Relaxed structures: Pb3Ir on amorphous HfO2

The learned potential PET-MAD made the oxide and the electrode by melting and quenching. DFT then relaxed the atoms toward forces of 0.1 eV/Å.

A periodic stack of oxide and electrode (Hf42Ir12O84Pb34), relaxed in r2SCAN:
172
Lattice="10.5 0 0 0 10.5 0 0 0 27.47" pbc="T T T"
Hf 3.849 5.785 0.042
O 8.827 3.2 0.104
Hf 5.377 0.265 0.308
O 6.848 9.325 0.82
O 1.167 2.327 0.933
Hf 6.819 7.173 0.933
O 0.08 7.871 1.126
O 8.901 0.901 1.535
O 5.472 5.778 1.454
O 3.299 4.421 1.579
O 0.511 4.797 1.562
O 3.083 6.996 1.602
O 1.724 10.092 1.657
O 4.442 9.645 1.754
Hf 10.152 9.763 1.935
O 5.902 1.244 2.108
O 8.406 6.551 2.189
Hf 1.837 3.411 2.534
Hf 10.353 6.378 2.525
Hf 2.966 8.772 2.717
O 6.36 7.783 2.865
Hf 6.636 9.782 2.94
Hf 4.207 5.602 3.007
O 8.666 8.983 3.042
Hf 8.964 2.013 3.321
O 2.822 1.85 3.419
O 1.045 7.776 3.512
O 10.41 0.426 3.593
Hf 4.813 1.848 3.682
O 0.208 3.132 3.715
O 5.131 3.902 3.702
O 2.459 4.838 4.031
O 3.992 7.401 4.037
O 7.71 0.715 4.139
O 7.867 3.512 4.111
Hf 7.939 7.273 4.216
O 9.509 5.796 4.337
O 5.078 10.407 4.258
O 2.312 9.754 4.538
Hf 1.289 1.133 4.98
O 6.368 6.205 5.075
O 7.077 9.006 5.061
O 9.694 1.88 5.502
Hf 9.495 4.039 5.515
Hf 6.284 4.078 5.471
O 9.548 8.212 5.457
Hf 1.111 8.339 5.453
Hf 8.95 10.226 5.536
O 5.6 2.084 5.602
Hf 4.533 7.107 5.917
O 2.284 2.558 5.986
Hf 2.404 4.516 6.024
Hf 5.94 10.41 6.135
O 2.491 6.992 6.211
O 0.473 10.199 6.205
O 4.452 5.028 6.284
O 0.534 4.736 6.512
O 7.884 4.27 6.635
O 4.936 8.813 6.837
O 7.709 0.118 6.982
Pb 2.098 9.765 8.919
Pb 0.042 7.21 9.17
Pb 5.204 1.007 9.259
Pb 2.808 5.37 9.264
Pb 7.476 5.529 9.476
Pb 5.14 7.742 9.654
Pb 9.366 9.997 10.454
Pb 2.426 2.155 10.6
Ir 2.448 7.658 10.744
Pb 0.077 4.507 10.807
Ir 4.028 9.76 11.033
Pb 7.782 2.726 11.286
Pb 5.022 4.535 11.493
Ir 5.059 1.809 11.821
Ir 1.286 9.814 11.771
Pb 8.054 7.023 12.124
Ir 0.286 7.312 12.098
Ir 2.389 5.441 12.158
Pb 6.632 10.126 12.419
Pb 4.16 7.525 13.008
Pb 0.068 1.417 13.14
Ir 9.309 9.354 13.264
Pb 3.331 0.512 13.517
Ir 6.202 3.175 13.819
Ir 8.736 3.205 13.977
Pb 0.049 5.336 13.98
Pb 3.345 3.701 14.165
Ir 7.066 8.118 14.425
Pb 1.288 8.578 14.427
Pb 6.956 5.442 15.081
Ir 0.891 3.064 15.243
Pb 8.235 0.45 15.416
Pb 4.943 9.332 15.667
Pb 3.514 6.372 16.081
Pb 9.18 8.053 16.154
Pb 5.547 2.203 16.277
Pb 0.864 0.61 16.502
Pb 8.89 3.226 16.783
Pb 0.66 5.639 17.143
Ir 5.982 7.114 17.109
Pb 2.471 3.236 17.707
Pb 3.688 0.319 18.045
Pb 7.029 9.537 18.139
Pb 5.312 4.626 18.23
Pb 8.137 6.061 18.487
Pb 4.335 7.811 19.26
O 5.801 1.761 20.321
O 8.591 0.165 20.659
Hf 4.517 3.151 20.748
O 6.064 9.123 20.918
O 0.263 5.269 21.047
O 7.858 6.729 21.241
O 3.137 4.676 21.267
O 5.087 6.754 21.344
Hf 6.751 0.409 21.39
O 2.979 2.086 21.484
Hf 1.378 3.706 21.489
Hf 10.209 0.167 21.725
O 0.087 2.145 21.844
O 1.677 10.024 21.887
O 5.53 4.122 22.202
Hf 9.423 6.102 22.215
Hf 6.524 7.779 22.324
O 10.014 8.555 22.337
Hf 4.145 5.75 22.743
O 7.459 1.716 22.845
Hf 3.215 0.581 22.935
O 8.863 4.231 22.886
O 5.161 0.569 22.951
O 2.369 6.573 23.141
Hf 1.434 8.34 23.122
O 7.272 9.6 23.274
Hf 7.021 3.558 23.383
O 1.196 3.786 23.446
O 9.823 0.468 23.63
O 8.103 7.147 23.822
O 3.153 9.204 23.814
O 0.038 6.453 23.94
O 5.117 7.266 23.911
Hf 10.029 2.556 23.997
Hf 9.033 9.009 24.33
O 3.596 4.579 24.367
O 2.792 1.593 24.532
Hf 6.616 0.71 24.613
O 5.676 2.615 24.793
Hf 1.595 5.343 24.796
O 0.611 8.916 24.794
O 7.204 4.83 24.918
O 8.217 2.4 25.084
O 10.091 4.247 25.28
Hf 8.883 6.038 25.447
Hf 4.157 8.346 25.434
Hf 3.811 2.972 25.619
O 8.16 10.309 25.615
O 5.296 10.022 25.761
O 0.235 1.878 26.029
O 2.68 6.846 25.97
O 9.203 7.923 26.082
O 2.232 4.117 26.444
Hf 7.005 3.727 26.581
O 0.349 6.014 26.573
O 2.52 9.328 26.619
Hf 0.754 8.048 26.695
Hf 8.915 1.163 26.939
O 5.036 4.167 26.862
O 5.154 7.303 26.914
O 6.766 1.569 26.962
O 7.737 5.695 27.148
O 3.7 1.44 27.188
Hf 0.259 3.834 27.217
Hf 1.807 0.611 27.306
O 10.4 10.132 27.311

A periodic stack of oxide and electrode (Hf42Ir12O84Pb34), relaxed in r2SCAN:
172
Lattice="10.5 0 0 0 10.5 0 0 0 26.9322" pbc="T T T"
O 6.627 9.008 0.112
O 4.572 1.452 0.346
O 9.224 8.248 0.251
Hf 7.546 0.298 0.37
O 7.139 2.205 0.762
O 0.951 6.013 0.838
Hf 2.408 7.719 0.806
O 3.754 9.302 0.919
O 3.777 3.679 1.292
O 9.212 0.112 1.571
O 2.277 1.213 1.683
O 6.794 7.018 1.735
O 9.427 3.43 1.772
O 4.033 6.856 1.763
Hf 5.415 8.575 1.76
Hf 0.229 1.618 1.876
O 6.048 4.242 1.867
O 1.271 8.716 2.034
Hf 9.828 8.647 2.235
O 6.483 10.297 2.173
Hf 4.051 1.822 2.31
Hf 0.133 5.044 2.47
O 9.274 6.612 2.534
Hf 7.511 3.112 2.658
Hf 4.132 5.048 2.684
O 0.983 3.179 3.032
O 2.162 5.481 3.263
O 0.408 0.452 3.584
O 5.937 1.895 3.609
Hf 7.43 6.737 3.647
O 3.673 0.328 3.683
O 8.347 8.755 3.716
O 8.514 1.702 3.903
O 3.652 3.188 3.902
O 8.039 4.674 3.924
O 5.8 8.293 3.874
Hf 7.186 0.119 4.096
O 5.463 5.566 4.208
O 0.386 8.204 4.201
O 0.155 5.292 4.599
Hf 1.976 9.962 4.582
O 2.995 8.121 4.695
Hf 1.759 3.615 4.804
Hf 1.608 6.669 5.138
Hf 10.042 1.207 5.334
Hf 4.273 1.458 5.394
O 2.006 1.704 5.364
O 8.393 6.8 5.499
O 5.824 0.003 5.558
Hf 4.732 8.665 5.575
O 10.193 3.186 5.746
Hf 9.622 8.505 5.703
O 8.57 10.335 5.676
Hf 8.838 4.79 5.819
O 2.813 5.141 5.835
O 0.56 10.028 6.037
Hf 5.042 5.05 6.08
O 3.43 10.176 6.161
O 4.642 3.055 6.503
O 6.966 4.546 6.487
O 5.014 7.031 6.635
O 0.451 7.255 6.604
Pb 9.823 1.321 8.402
Pb 6.56 2.623 8.595
Pb 7.522 6.715 8.868
Pb 9.173 4.274 9.213
Pb 7.59 9.93 9.297
Pb 1.593 5.29 9.35
Pb 2.472 9.625 9.503
Pb 10.13 8.115 10.146
Pb 4.42 6.012 10.457
Ir 6.63 4.46 10.631
Ir 9.888 0.371 10.882
Ir 2.105 7.366 11.178
Pb 5.092 9.511 11.332
Pb 0.686 2.641 11.533
Pb 4.546 2.591 11.537
Ir 2.515 4.507 11.934
Pb 7.875 2.365 11.971
Pb 7.402 6.4 12.388
Pb 1.513 9.908 12.452
Pb 0.176 6.004 12.695
Pb 8.434 9.67 12.788
Ir 4.925 5.023 13.176
Ir 6.062 0.725 13.326
Pb 3.384 7.357 13.735
Ir 6.167 8.537 13.681
Pb 2.482 3.932 14.617
Pb 3.605 0.378 14.659
Pb 5.69 2.968 14.72
Pb 9.349 2.428 14.847
Pb 0.203 9.782 15.286
Ir 7.903 10.402 15.344
Pb 6.175 6.17 15.378
Pb 0.4 6.548 15.835
Ir 1.363 1.726 15.917
Ir 4.662 8.565 15.886
Ir 3.472 5.939 16.374
Ir 7.304 2.365 16.715
Pb 8.245 8.15 16.874
Pb 5.879 0.096 17.23
Pb 2.451 8.21 17.537
Pb 1.39 4.13 17.585
Pb 9.533 1.04 17.705
Pb 4.758 3.614 17.781
Pb 8.166 4.639 17.793
Pb 2.76 0.846 17.975
Pb 5.549 6.861 18.398
O 6.779 0.038 20.162
O 8.775 2.988 20.23
O 1.762 2.703 20.326
O 4.605 8.187 20.647
Hf 3.568 2.056 20.731
O 5.508 2.782 20.68
O 0.371 0.447 20.962
Hf 7.305 1.771 20.994
O 4.887 5.442 20.986
Hf 8.394 4.912 21.141
O 2.071 6.181 21.052
O 7.505 6.672 21.098
O 3.753 0.254 21.33
Hf 0.061 2.416 21.335
O 10.339 4.664 21.345
Hf 5.463 9.799 21.419
O 9.864 7.797 21.675
Hf 3.72 6.855 21.801
Hf 5.283 4.157 22.33
Hf 0.594 6.277 22.312
Hf 0.225 9.564 22.277
O 8.836 1.466 22.373
O 7.323 3.706 22.368
O 6.279 0.976 22.61
O 3.695 2.829 22.579
O 1.852 8.271 22.569
Hf 8.024 7.617 22.772
O 6.289 8.774 22.99
O 0.905 2.541 23.17
O 8.866 5.753 23.157
O 3.708 5.189 23.286
O 8.979 9.399 23.35
O 6.186 5.612 23.698
O 4.116 7.652 23.798
O 1.3 5.245 23.866
Hf 7.574 1.438 24.1
Hf 2.519 3.54 24.12
O 0.742 10.195 24.193
O 9.001 2.932 24.635
Hf 7.792 4.559 24.59
O 0.297 7.476 24.597
Hf 2.335 8.475 24.553
O 6.436 2.954 24.882
Hf 0.214 1.837 25.042
Hf 4.608 5.904 25.003
O 7.832 7.919 24.954
Hf 5.649 9.023 24.964
O 2.429 1.742 25.149
O 3.787 9.811 25.167
Hf 9.715 9.053 25.294
O 6.522 0.277 25.372
O 8.978 0.506 25.602
O 3.992 4.067 25.583
O 0.881 3.704 25.728
Hf 0.542 5.651 25.765
O 2.622 6.769 25.818
O 9.002 5.61 25.974
O 5.423 7.35 26.105
O 6.493 5.124 26.23
O 1.543 9.133 26.376
Hf 2.713 0.475 26.673
Hf 7.493 6.962 26.739
O 0.639 1.164 26.889
Hf 5.471 3.342 26.883

A periodic stack of oxide and electrode (Hf42Ir12O84Pb34), relaxed in r2SCAN:
172
Lattice="10.5 0 0 0 10.5 0 0 0 27.1035" pbc="T T T"
O 6.468 1.123 0.059
O 1.139 0.921 0.226
Hf 1.05 4.385 0.302
Hf 2.816 10.273 0.252
O 7.866 3.211 0.724
Hf 6.014 9.81 0.95
O 9.689 6.248 1.144
O 1.858 6.12 1.248
O 7.113 5.692 1.335
O 10.305 3.29 1.397
O 4.176 0.601 1.504
O 4.993 3.137 1.528
Hf 10.192 1.023 1.609
O 2.629 3.739 1.581
O 4.411 6.384 1.596
O 7.405 8.204 1.646
O 9.975 9.429 1.679
Hf 6.659 2.088 1.867
Hf 0.628 7.785 1.933
O 2.348 9.137 1.95
Hf 8.719 4.565 2.074
O 7.495 0.211 2.154
O 1.456 1.192 2.645
O 5.18 8.836 2.601
Hf 6.148 6.887 2.718
Hf 3.54 2.156 2.899
Hf 3.125 5.467 2.956
O 8.188 2.715 3.196
Hf 8.425 9.313 3.32
O 2.125 7.295 3.458
O 5.506 1.669 3.589
O 9.772 0.448 3.732
O 9.839 5.01 3.716
O 7.126 5.197 3.748
Hf 3.504 8.947 3.698
O 9.962 7.778 3.778
O 4.156 3.977 3.93
O 3.414 0.432 4.2
O 4.582 6.742 4.16
O 7.392 7.784 4.173
O 2.044 2.674 4.542
Hf 1.2 0.78 4.601
O 1.915 5.237 4.732
O 7.465 0.007 4.877
Hf 8.456 1.787 4.927
Hf 8.655 6.312 4.893
O 1.589 9.289 4.99
Hf 5.375 0.697 5.34
Hf 1.351 7.261 5.365
Hf 0.241 4.105 5.492
Hf 6.517 4.321 5.508
O 4.872 9.12 5.461
O 10.319 2.042 5.635
O 8.598 4.116 5.745
O 6.744 2.316 5.876
Hf 3.238 3.742 5.891
O 10.286 6.204 6.108
Hf 4.973 7.157 6.149
O 4.179 2.056 6.236
O 6.976 6.214 6.181
O 4.793 4.985 6.388
O 3.007 7.18 6.397
O 1.554 3.905 6.978
Pb 2.333 0.838 8.092
Pb 5.566 0.717 8.816
Pb 1.859 8.351 8.987
Pb 5.329 7.814 9.35
Pb 8.83 9.33 9.422
Pb 8.839 2.249 9.481
Pb 1.828 4.143 9.608
Pb 10.087 6.309 9.823
Pb 4.976 4.033 10.156
Ir 3.308 1.831 10.464
Pb 0.993 0.256 10.941
Ir 6.6 1.991 11.012
Ir 6.622 9.697 10.989
Pb 3.072 6.689 11.385
Ir 0.276 2.788 11.492
Pb 7.509 5.398 11.483
Ir 0.597 8.165 11.705
Ir 5.628 7.484 12.103
Pb 4.237 10.349 12.124
Ir 8.555 2.899 12.454
Pb 8.63 8.794 12.681
Pb 2.585 3.047 12.848
Ir 7.223 0.686 13.094
Pb 0.251 5.731 13.126
Pb 4.83 5.738 14.146
Ir 7.388 6.796 14.061
Pb 1.521 9.063 14.137
Pb 9.658 1.142 14.432
Pb 5.757 9.218 14.727
Pb 8.4 4.407 14.833
Pb 6.078 2.317 14.902
Ir 3.552 3.55 15.284
Pb 3.003 0.87 15.66
Pb 9.014 8.16 15.791
Pb 2.049 5.756 16.009
Ir 7.654 0.073 16.27
Pb 0.92 3.045 16.735
Ir 1.111 8.169 16.676
Pb 6.147 6.593 16.927
Pb 3.641 8.538 17.426
Pb 8.293 2.446 17.453
Pb 5.145 3.724 17.589
Pb 0.085 10.39 17.791
Pb 5.416 0.596 18.036
Pb 10.147 6.404 18.263
Pb 7.525 8.857 18.555
O 0.867 6.783 20.534
O 4.175 4.51 20.619
O 3.996 8.046 20.696
O 1.221 3.133 20.942
O 0.782 10.252 20.86
O 6.582 6.337 21.085
O 9.335 4.802 21.219
O 6.528 2.883 21.345
Hf 0.8 4.968 21.487
Hf 4.45 6.266 21.537
Hf 0.58 8.413 21.619
O 9.097 8.485 21.668
Hf 0.522 1.471 21.775
O 6.345 10.02 21.814
O 3.631 1.072 21.878
Hf 7.534 4.649 21.885
O 9.092 1.52 22.029
Hf 4.529 3.055 21.955
Hf 4.209 9.541 22.003
Hf 7.281 8.046 22.127
O 2.65 5.773 22.537
Hf 7.157 1.3 22.604
O 2.283 9.032 22.802
O 5.402 4.879 22.968
O 5.198 7.723 22.966
O 7.932 6.206 23.327
O 5.416 1.918 23.492
O 0.46 4.709 23.467
O 0.307 7.461 23.52
O 1.349 1.555 23.598
O 3.296 3.336 23.661
O 7.662 3.595 23.759
O 7.295 8.784 24.019
O 4.531 9.995 24.023
Hf 3.475 1.261 24.157
Hf 2.33 4.96 24.365
O 7.771 0.895 24.513
Hf 9.707 6.018 24.551
Hf 6.49 5.037 24.687
Hf 1.562 8.614 24.694
O 10.413 10.02 24.656
Hf 5.415 8.434 24.899
O 3.279 7.387 24.972
O 2.317 10.396 25.304
Hf 8.582 9.716 25.354
Hf 0.464 1.448 25.466
O 9.725 2.969 25.558
O 8.257 5.31 25.843
O 0.864 5.703 25.773
O 6.011 6.672 25.841
O 9.261 7.736 25.752
Hf 7.814 2.44 25.909
O 5.908 3.586 25.902
O 1.87 3.188 26.006
O 3.902 1.511 26.131
O 3.498 5.137 26.188
O 6.958 8.97 26.457
O 9.167 0.768 26.726
O 1.676 8.33 26.834
Hf 4.122 3.3 26.868
O 4.412 8.874 26.88
Hf 3.294 7.016 27.02
Hf 7.845 6.979 27.037

A periodic stack of oxide and electrode (Hf42Ir12O84Pb34), relaxed in r2SCAN:
172
Lattice="10.5 0 0 0 10.5 0 0 0 27.1542" pbc="T T T"
O 9.662 0.845 0.026
O 9.113 8.838 0.097
Hf 5.65 4.993 0.189
O 4.904 1.028 0.26
Hf 3.328 7.675 0.324
Hf 3.306 2.542 0.45
Hf 7.429 7.709 0.677
O 1.358 1.933 0.757
O 9.183 6.52 1.041
O 7.315 0.291 1.071
O 9.104 3.393 1.131
O 1.551 7.061 1.292
O 3.23 9.496 1.354
O 4.057 6.13 1.536
Hf 7.244 2.388 1.623
O 5.355 3.45 1.646
O 5.572 8.279 1.565
O 6.824 5.917 1.801
O 0.766 10.035 1.765
Hf 5.17 10.344 1.828
O 2.816 3.938 1.98
Hf 9.266 10.113 1.978
Hf 8.931 5.054 2.339
O 3.486 1.463 2.371
O 8.05 8.534 2.526
Hf 2.095 5.762 2.682
O 8.786 1.27 2.932
O 0.337 4.548 2.896
Hf 2.256 0.015 3.094
O 5.993 1.395 3.053
O 7.622 3.693 3.124
Hf 5.349 6.517 3.106
Hf 4.218 3.229 3.395
O 4.399 9.978 3.749
O 3.458 6.853 3.95
O 1.182 1.456 4.052
O 9.787 9.562 4.077
O 5.524 4.783 4.181
O 8.543 6.002 4.197
O 0.932 6.608 4.332
O 2.674 4.377 4.43
Hf 0.82 3.34 4.451
Hf 7.924 8.334 4.488
O 5.961 7.767 4.573
O 2.157 9.321 4.84
Hf 8.95 1.054 4.96
O 9.415 3.076 4.979
O 7.396 10.154 5.005
Hf 5.611 0.82 5.054
O 4.268 2.226 5.099
Hf 7.335 4.046 5.114
Hf 4.1 8.581 5.328
O 7.158 2.107 5.599
Hf 2.275 6.038 5.734
Hf 0.349 9.053 5.773
Hf 9.766 5.997 5.928
O 0.773 4.6 6.13
O 9.083 7.932 6.054
O 10.127 0.247 6.388
O 4.883 10.004 6.389
O 8.208 5.007 6.59
O 3.643 7.167 6.618
O 0.869 7.209 6.762
Pb 5.579 4.161 8.121
Pb 3.14 0.669 8.156
Pb 2.052 3.694 8.92
Pb 7.279 1.327 9.117
Pb 4.857 7.164 9.208
Pb 1.593 8.018 9.24
Pb 9.195 5.077 9.577
Pb 7.982 8.652 9.642
Ir 4.736 2.123 9.815
Pb 0.083 0.734 9.888
Ir 4.222 4.734 10.471
Ir 6.798 3.86 10.571
Ir 1.772 5.727 10.761
Pb 4.526 9.901 10.921
Ir 10.116 7.964 11.079
Ir 0.352 3.626 11.225
Ir 8.695 2.184 11.414
Pb 7.02 6.337 11.623
Pb 2.897 2.521 11.852
Pb 1.635 9.482 12.315
Pb 6.135 1.567 12.406
Pb 3.705 6.829 12.355
Pb 8.785 10.046 12.541
Ir 0.539 1.509 12.724
Pb 0.081 6.044 12.949
Pb 8.442 3.799 13.788
Pb 4.634 4.123 13.849
Pb 6.229 7.193 14.754
Pb 2.854 0.631 14.919
Pb 9.993 0.846 15.138
Pb 1.219 3.58 15.204
Pb 2.541 7.612 15.251
Pb 6.092 1.682 15.747
Ir 6.543 4.605 15.754
Ir 3.659 2.941 16.296
Pb 9.048 6.03 16.317
Ir 9.222 3.264 16.55
Pb 4.861 9.169 16.969
Pb 3.983 5.433 17.093
Ir 1.198 1.498 17.435
Pb 1.326 9.339 17.561
Pb 8.841 0.723 17.863
Pb 6.622 6.803 18.057
Pb 7.039 3.61 18.247
Pb 3.678 1.409 18.553
Pb 0.231 3.667 18.827
O 9.317 2.085 20.032
O 0.389 9.298 20.253
Hf 0.157 0.689 20.62
O 5.685 2.572 21.039
Hf 7.621 2.391 21.173
O 7.918 4.295 21.213
O 1.826 6.586 21.185
O 3.962 8.681 21.252
O 5.877 6.312 21.365
Hf 0.191 7.759 21.525
O 6.452 10.403 21.536
O 3.405 4.674 21.552
Hf 4.002 6.747 21.625
O 8.592 7.975 21.559
O 9.042 0.421 21.87
O 3.365 1.379 21.868
Hf 1.387 4.736 22.121
Hf 7.729 6.065 22.132
Hf 4.569 10.269 22.208
O 9.979 5.905 22.263
O 0.89 1.16 22.43
Hf 4.438 3.139 22.402
Hf 7.684 9.417 22.716
O 10.484 3.521 23.053
O 0.84 8.554 23.121
O 7.755 2.257 23.176
Hf 9.714 1.617 23.586
O 2.646 3.386 23.633
O 3.937 7.039 23.638
O 7.091 7.517 23.55
O 3.061 9.891 23.784
Hf 2.383 1.34 23.852
O 4.574 1.508 23.948
O 5.394 4.112 23.893
O 7.925 4.994 23.943
O 1.549 5.683 23.856
O 5.721 9.55 23.871
O 8.742 10.286 24.315
Hf 9.863 5.131 24.373
Hf 2.226 8.088 24.41
Hf 7.003 3.264 24.793
O 9.883 7.066 24.957
Hf 5.703 7.589 24.98
O 0.629 1.239 25.079
O 9.169 2.971 25.217
Hf 3.051 4.862 25.186
Hf 4.874 0.224 25.464
O 6.72 1.27 25.53
O 4.062 8.733 25.856
O 2.921 0.963 25.983
O 2.135 6.614 26.028
O 4.492 6.207 26.098
O 1.317 8.845 26.161
Hf 8.08 10.444 26.178
O 1.923 3.691 26.308
O 6.619 9.03 26.264
O 4.374 3.723 26.353
O 10.329 5.039 26.388
O 6.865 6.461 26.36
Hf 10.443 3.052 26.826
O 7.004 3.615 26.84
Hf 0.073 7.095 26.764
Hf 1.158 0.204 26.885

A periodic stack of oxide and electrode (Hf42Ir12O84Pb34), relaxed in r2SCAN:
172
Lattice="10.5 0 0 0 10.5 0 0 0 27.451" pbc="T T T"
Hf 1.275 1.556 0.121
Hf 0.013 8.717 0.412
Hf 7.917 1.367 0.624
O 9.833 2.235 0.629
O 7.935 5.404 0.643
O 5.901 2.25 0.862
O 1.391 10.199 0.994
O 9.152 10.078 1.148
O 0.009 4.781 1.296
O 1.567 7.776 1.426
O 2.471 5.45 1.671
O 6.945 7.526 1.713
O 4.107 9.623 1.675
O 6.798 10.418 1.761
O 5.774 4.787 1.926
O 9.65 7.542 1.912
O 1.422 2.385 2.036
O 7.968 2.95 2.18
Hf 9.988 3.235 2.57
Hf 0.858 6.186 2.561
Hf 8.202 8.93 2.603
Hf 2.36 9.224 2.643
Hf 7.486 5.694 2.651
O 4.173 1.484 2.876
Hf 5.797 2.946 2.854
Hf 5.389 10.379 3.2
O 9.411 5.153 3.489
O 1.612 0.28 3.698
Hf 2.492 2.334 3.68
O 1.254 4.116 3.935
O 1.455 7.762 3.989
O 4.174 3.606 4.058
O 6.459 1.521 4.167
O 9.522 2.137 4.205
O 7.85 7.017 4.176
O 4.005 9.163 4.181
O 6.777 9.288 4.168
O 9.387 9.564 4.156
O 6.881 4.266 4.307
Hf 0.036 0.541 5.018
Hf 8.945 5.839 5.423
O 1.476 2.064 5.506
Hf 7.745 2.514 5.492
O 5.171 6.311 5.551
Hf 4.893 4.381 5.723
O 0.452 5.933 5.782
Hf 4.658 8.152 5.802
Hf 7.969 9.215 5.818
Hf 1.036 7.927 5.95
Hf 1.118 4.011 5.998
O 8.484 0.663 6.157
O 9.17 3.957 6.168
O 2.995 4.33 6.403
O 9.235 7.681 6.354
O 0.576 9.771 6.406
O 6.205 3.154 6.616
O 2.879 7.962 6.625
O 6.226 8.906 6.736
Pb 3.084 1.633 8.4
Pb 2.183 6.319 9.209
Pb 0.935 3.499 9.396
Pb 5.31 5.936 9.371
Pb 5.809 2.412 9.584
Pb 9.116 7.718 9.797
Pb 3.676 9.291 9.824
Pb 8.133 4.447 9.98
Pb 0.785 0.199 10.389
Pb 7.991 0.316 10.414
Ir 3.646 3.941 10.367
Ir 10.361 5.583 10.972
Ir 1.245 8.079 11.076
Ir 9.703 2.342 11.198
Pb 6.02 8.198 11.553
Ir 5.668 0.372 11.939
Pb 3.176 1.666 11.929
Pb 5.726 4.398 12.312
Pb 2.204 5.269 12.312
Ir 7.837 6.384 12.333
Ir 7.554 1.929 12.854
Pb 9.833 8.111 13.02
Pb 3.041 8.301 13.114
Pb 9.349 4.249 13.178
Pb 10.032 0.71 13.516
Ir 5.302 6.733 13.81
Ir 5.2 2.084 13.886
Pb 6.537 9.908 14.563
Ir 2.803 6.068 14.868
Pb 3.068 0.355 15.089
Pb 7.614 6.408 15.223
Pb 1.114 3.941 15.278
Pb 4.83 4.403 15.484
Pb 8.125 2.401 15.647
Ir 0.714 1.405 15.92
Pb 0.53 7.265 15.871
Ir 5.393 1.524 16.309
Pb 4.23 7.97 16.315
Pb 9.461 9.899 16.83
Pb 3.085 2.275 17.785
Pb 2.512 5.568 17.834
Pb 1.773 9.779 17.897
Pb 6.535 3.629 17.962
Pb 6.787 0.2 18.135
Pb 9.736 5.59 18.093
Pb 10.202 2.466 18.267
O 2.728 2.333 20.681
O 0.436 6.557 20.829
O 7.337 5.897 20.975
O 8.886 8.671 20.967
O 7.598 1.817 21.148
O 9.487 4.011 21.127
O 0.053 0.04 21.217
O 2.258 8.975 21.246
Hf 2.02 0.574 21.279
Hf 7.529 3.979 21.323
O 4.103 0.172 21.384
O 5.4 3.268 21.411
O 5.377 7.59 21.434
Hf 0.33 8.382 21.493
O 6.651 9.931 21.488
Hf 7.364 7.717 21.842
Hf 0.534 4.901 21.895
Hf 8.569 0.162 21.963
Hf 5.749 1.245 21.984
O 2.69 5.231 21.968
Hf 3.486 3.374 22.159
Hf 4.185 8.822 22.185
O 1.261 3.068 22.642
O 1.827 0.481 23.303
O 7.56 3.958 23.315
O 8.349 6.636 23.333
O 4.313 1.954 23.406
O 9.374 1.385 23.468
O 0.306 8.441 23.484
O 8.167 9.309 23.473
O 6.878 1.044 23.639
O 0.683 5.789 23.708
O 2.993 7.978 23.757
Hf 2.784 5.861 23.929
O 4.896 6.144 23.913
O 5.157 9.274 23.928
Hf 0.541 2.036 24.174
O 3.094 3.928 24.353
Hf 6.836 5.612 24.389
Hf 1.731 9.451 24.718
Hf 7.872 2.429 24.819
Hf 9.896 7.029 24.919
Hf 6.91 9.834 24.923
O 6.757 7.655 25.007
O 9.729 3.26 25.121
O 6.038 3.612 25.254
Hf 4.291 2.561 25.396
Hf 4.657 7.723 25.359
O 0.877 0.663 25.714
O 8.411 5.657 25.702
O 5.443 0.881 25.802
O 3.08 6.424 25.911
O 0.736 8.354 25.98
O 3.343 9.291 26.035
O 8.017 0.698 26.094
O 0.375 5.861 26.368
O 5.778 6.024 26.488
O 8.9 8.159 26.52
O 1.269 3.424 26.711
O 7.829 3.149 26.822
O 5.845 8.899 26.787
O 3.212 1.477 26.909
Hf 9.649 4.332 26.922
O 4.073 3.98 26.996
Hf 2.346 5.06 27.222
Hf 7.281 7.213 27.155
Hf 4.451 10.397 27.248
Hf 6.106 4.186 27.43
